Relaxed structures: InOCl on GeI2

In the stack, the two sheets are strained by up to about 3% to share a cell.

The stack (Cl26Ge12I24In26O26), relaxed in r2SCAN+rVV10:
114
Lattice="12.716 0 0 -0.0085 14.6697 0 0 0 26.6503" pbc="T T F"
I -0.002 2.445 7.003
I 4.237 2.446 7.002
I 8.475 2.446 7.002
I 2.115 6.112 7.002
I 6.354 6.113 7.002
I 10.591 6.112 7.002
I -0.006 9.78 7.002
I 4.233 9.78 7.001
I 8.472 9.779 7.001
I 2.112 13.448 7.002
I 6.351 13.449 7.001
I 10.589 13.447 7.002
Ge 0 0 8.747
Ge 4.237 -0.001 8.748
Ge 8.478 -0.001 8.75
Ge 2.119 3.668 8.749
Ge 6.356 3.667 8.748
Ge -0.004 7.335 8.747
Ge 4.233 7.335 8.747
Ge 8.476 7.335 8.749
Ge 2.113 11.002 8.746
Ge 6.351 11.001 8.746
Ge 10.589 11.002 8.748
Ge 10.594 3.668 8.75
I 2.123 1.219 10.496
I 6.362 1.224 10.501
I 10.599 1.219 10.505
I 4.233 4.892 10.498
I 8.473 4.891 10.506
I 12.71 4.887 10.502
I 2.107 8.556 10.479
I 6.351 8.565 10.489
I 10.588 8.554 10.496
I -0.005 12.216 10.485
I 4.237 12.227 10.477
I 8.473 12.227 10.495
Cl 4.708 0.731 14.028
Cl 0.793 1.867 14.032
Cl 9.601 2.991 14.027
Cl 5.691 4.116 14.029
Cl 1.777 5.25 14.028
Cl 10.578 6.377 14.025
Cl 6.665 7.497 14.036
Cl 2.757 8.635 14.045
Cl 11.557 9.767 14.03
Cl 7.637 10.886 14.029
Cl 3.723 12.016 14.045
Cl 12.529 13.156 14.039
Cl 8.615 14.276 14.027
In 0.311 0.173 15.841
In 9.112 1.298 15.839
In 5.199 2.427 15.838
In 1.286 3.557 15.839
In 10.089 4.684 15.835
In 6.176 5.811 15.84
In 2.263 6.939 15.841
In 11.066 8.068 15.838
In 7.152 9.197 15.84
In 3.239 10.326 15.846
In 12.041 11.455 15.84
In 8.128 12.582 15.839
In 4.214 13.714 15.842
O 11.069 0.735 16.469
O 7.156 1.864 16.468
O 3.242 2.99 16.468
O 12.044 4.119 16.468
O 8.134 5.249 16.469
O 4.22 6.376 16.468
O 0.306 7.504 16.467
O 9.108 8.633 16.467
O 5.197 9.761 16.468
O 1.282 10.89 16.469
O 10.085 12.019 16.467
O 6.172 13.148 16.467
O 2.258 14.275 16.468
O 4.712 0.735 17.222
O 0.798 1.864 17.222
O 9.6 2.99 17.221
O 5.686 4.118 17.22
O 1.775 5.249 17.222
O 10.577 6.376 17.221
O 6.665 7.504 17.222
O 2.75 8.633 17.224
O 11.554 9.761 17.222
O 7.64 10.891 17.221
O 3.727 12.019 17.224
O 12.529 13.148 17.223
O 8.616 14.274 17.221
In 6.67 0.171 17.849
In 2.754 1.297 17.849
In 7.645 3.557 17.849
In 12.534 5.812 17.849
In 4.707 8.069 17.85
In 9.597 10.326 17.848
In 1.769 12.582 17.849
In 10.573 13.712 17.849
In 11.556 2.427 17.85
In 3.732 4.683 17.851
In 8.621 6.941 17.851
In 0.794 9.198 17.85
In 5.683 11.455 17.851
Cl 11.069 0.735 19.657
Cl 7.156 1.863 19.655
Cl 3.242 2.991 19.655
Cl 12.045 4.12 19.656
Cl 8.131 5.247 19.656
Cl 4.219 6.377 19.656
Cl 0.305 7.504 19.656
Cl 9.109 8.634 19.655
Cl 5.196 9.762 19.656
Cl 1.282 10.891 19.656
Cl 10.085 12.018 19.656
Cl 6.172 13.148 19.656
Cl 2.258 14.276 19.655
